Relaxed structures from a DFT study of these cases:
- rutile TiO2 with 4 In for Ti and 4 Ta for Ti in 8 formula units; lowest arrangement found, stress-free
- anatase TiO2 with 4 In for Ti and 4 Ta for Ti in 8 formula units; lowest arrangement found, stress-free
- α-PbO2-type TiO2 with 4 In for Ti and 4 Ta for Ti in 8 formula units; lowest arrangement found, stress-free

They can include metastable forms, forms that only their symmetry keeps from distorting, and reference structures, such as a clean host or a free molecule. Many lattices were held, and may come from another functional. Learned potentials proposed many of the starting structures, and made any amorphous part.

A crystal, started in the rutile structure (InTaO4), relaxed in PBEsol with the lattice free:
{"group": "P-42_1m", "cell": {"a": 4.788, "c": 6.429}, "sites": [["In", "2c", 0, 0.5, 0.629], ["O", "4e", 0.1906, 0.6906, 0.3546], ["O", "4e", 0.2049, 0.7049, 0.8989], ["Ta", "2c", 0, 0.5, 0.1276]]}

A crystal, started in the rutile structure (InTaO4), relaxed in r2SCAN+rVV10 with the lattice free:
{"group": "P-42_1m", "cell": {"a": 4.774, "c": 6.431}, "sites": [["In", "2c", 0, 0.5, 0.6291], ["O", "4e", 0.1907, 0.6907, 0.355], ["O", "4e", 0.2047, 0.7047, 0.8979], ["Ta", "2c", 0, 0.5, 0.1285]]}

A crystal, started in the rutile structure (InTaO4), relaxed in LDA with the lattice free:
{"group": "P-42_1m", "cell": {"a": 4.75, "c": 6.385}, "sites": [["In", "2c", 0, 0.5, 0.629], ["O", "4e", 0.1913, 0.6913, 0.3555], ["O", "4e", 0.2046, 0.7046, 0.8983], ["Ta", "2c", 0, 0.5, 0.1281]]}

A crystal, started in the columbite structure (InTaO4), relaxed in PBEsol with the lattice free:
{"group": "P2/c", "cell": {"a": 4.836, "b": 5.803, "c": 5.164, "beta": 91.27}, "sites": [["In", "2f", 0.5, 0.3236, 0.75], ["O", "4g", 0.2144, 0.1025, 0.9358], ["O", "4g", 0.2598, 0.3798, 0.4007], ["Ta", "2e", 0, 0.1719, 0.25]]}

A crystal, started in the columbite structure (InTaO4), loosely relaxed in r2SCAN+rVV10 with the lattice free:
{"group": "P2/c", "cell": {"a": 4.831, "b": 5.783, "c": 5.158, "beta": 91.3}, "sites": [["In", "2f", 0.5, 0.3225, 0.75], ["O", "4g", 0.2155, 0.102, 0.9369], ["O", "4g", 0.2594, 0.3813, 0.4013], ["Ta", "2e", 0, 0.1734, 0.25]]}

A crystal, started in the columbite structure (InTaO4), loosely relaxed in LDA with the lattice free:
{"group": "P2/c", "cell": {"a": 4.799, "b": 5.751, "c": 5.125, "beta": 91.12}, "sites": [["In", "2f", 0.5, 0.3234, 0.75], ["O", "4g", 0.2153, 0.102, 0.9351], ["O", "4g", 0.2604, 0.3813, 0.4016], ["Ta", "2e", 0, 0.1729, 0.25]]}
